Relaxed surfaces of Fe3GaRh2 (Immm)

Miller indices refer to the conventional cell with roughly a = 5.9 Å, b = 4.2 Å, c = 12.7 Å. A slab's termination, or an adsorbate's site, needn't be the most stable one. Unless it was free, the lattice is the bulk crystal's, which may come from another functional.

A (001) slab (12 Fe, 4 Ga and 8 Rh atoms, net moment 40.3 μB), relaxed in r2SCAN:
24
Lattice="4.1624 0 0 0 5.8679 0 0 0 24.8881" pbc="T T F"
Ga 2.081 2.934 7.051
Fe 2.081 0 7.189
Rh 0 1.478 7.26
Rh 0 4.39 7.26
Fe 0 0 9.263
Fe 2.081 1.398 9.252
Fe 0 2.934 9.285
Fe 2.081 4.469 9.252
Fe 2.081 0 11.314
Ga 2.081 2.934 11.334
Rh 0 1.454 11.385
Rh 0 4.414 11.385
Rh 2.081 1.48 13.503
Rh 2.081 4.387 13.503
Ga 0 0 13.554
Fe 0 2.934 13.574
Fe 2.081 0 15.603
Fe 0 1.536 15.636
Fe 2.081 2.934 15.625
Fe 0 4.332 15.636
Rh 2.081 1.456 17.628
Rh 2.081 4.412 17.628
Fe 0 2.934 17.699
Ga 0 0 17.838

A (001) slab with O added as an adsorbate (24 Fe, 8 Ga, 1 O and 16 Rh atoms, net moment 80.7 μB), relaxed in r2SCAN with the first 24 atoms held:
49
Lattice="4.1624 5.8679 0 -4.1624 5.8679 0 0 0 24.8881" pbc="T T F"
Ga -2.081 2.934 5.801
Ga 2.081 2.934 5.801
Fe -2.081 5.868 5.939
Fe 2.081 5.868 5.939
Rh 0 1.478 6.01
Rh 0 4.39 6.01
Rh 0 7.346 6.01
Rh 0 10.257 6.01
Fe 0 0 8.013
Fe 0 2.934 8.035
Fe -2.081 4.469 8.002
Fe 2.081 4.469 8.002
Fe 0 5.868 8.013
Fe -2.081 7.266 8.002
Fe 2.081 7.266 8.002
Fe 0 8.802 8.035
Rh 0 1.454 10.135
Ga -2.081 2.934 10.084
Ga 2.081 2.934 10.084
Rh 0 4.414 10.135
Fe -2.081 5.868 10.064
Fe 2.081 5.868 10.064
Rh 0 7.321 10.135
Rh 0 10.282 10.135
Fe 0.007 2.934 12.315
Rh -2.075 4.386 12.254
Rh 2.081 4.386 12.253
Ga -4.159 5.868 12.306
Ga 0.003 5.868 12.306
Rh -2.082 7.35 12.253
Rh 2.087 7.35 12.254
Fe 0.005 8.802 12.353
Fe -2.068 5.867 14.347
Fe 2.095 5.869 14.347
Fe 0.013 1.562 14.404
Fe -2.065 2.934 14.381
Fe 0.013 4.306 14.404
Fe 0.003 7.375 14.378
Fe -2.06 8.802 14.377
Fe 0.003 10.229 14.378
Rh -2.082 4.429 16.379
Rh 2.092 4.409 16.434
Rh -2.07 7.326 16.434
Rh 2.08 7.306 16.379
Fe 0.049 8.802 16.39
Ga -0.016 5.897 16.534
Ga -0.016 11.706 16.534
Fe -0.085 2.934 16.61
O 1.415 2.934 17.706

A (001) slab (24 Fe, 8 Ga and 16 Rh atoms, net moment 80.6 μB), relaxed in r2SCAN with the first 24 atoms held:
48
Lattice="4.1624 5.8679 0 -4.1624 5.8679 0 0 0 24.8881" pbc="T T F"
Ga -2.081 2.934 5.801
Ga 2.081 2.934 5.801
Fe -2.081 5.868 5.939
Fe 2.081 5.868 5.939
Rh 0 1.478 6.01
Rh 0 4.39 6.01
Rh 0 7.346 6.01
Rh 0 10.257 6.01
Fe 0 0 8.013
Fe 0 2.934 8.035
Fe -2.081 4.469 8.002
Fe 2.081 4.469 8.002
Fe 0 5.868 8.013
Fe -2.081 7.266 8.002
Fe 2.081 7.266 8.002
Fe 0 8.802 8.035
Rh 0 1.454 10.135
Ga -2.081 2.934 10.084
Ga 2.081 2.934 10.084
Rh 0 4.414 10.135
Fe -2.081 5.868 10.064
Fe 2.081 5.868 10.064
Rh 0 7.321 10.135
Rh 0 10.282 10.135
Fe 0.002 2.934 12.318
Rh -2.079 4.387 12.254
Rh 2.082 4.387 12.254
Ga -4.161 5.867 12.305
Ga 0.002 5.869 12.305
Rh -2.081 7.349 12.254
Rh 2.084 7.349 12.254
Fe 0.002 8.802 12.336
Fe 0.005 1.54 14.389
Fe -2.076 2.934 14.376
Fe 0.005 4.328 14.389
Fe -2.077 5.868 14.355
Fe 2.086 5.868 14.355
Fe 0.005 7.394 14.387
Fe -2.078 8.802 14.376
Fe 0.005 10.21 14.387
Rh -2.069 4.409 16.38
Rh 2.086 4.409 16.38
Rh -2.076 7.327 16.38
Rh 2.093 7.327 16.38
Fe 0.008 8.802 16.436
Fe 0.008 2.934 16.471
Ga -4.154 5.865 16.583
Ga 0.008 5.871 16.583
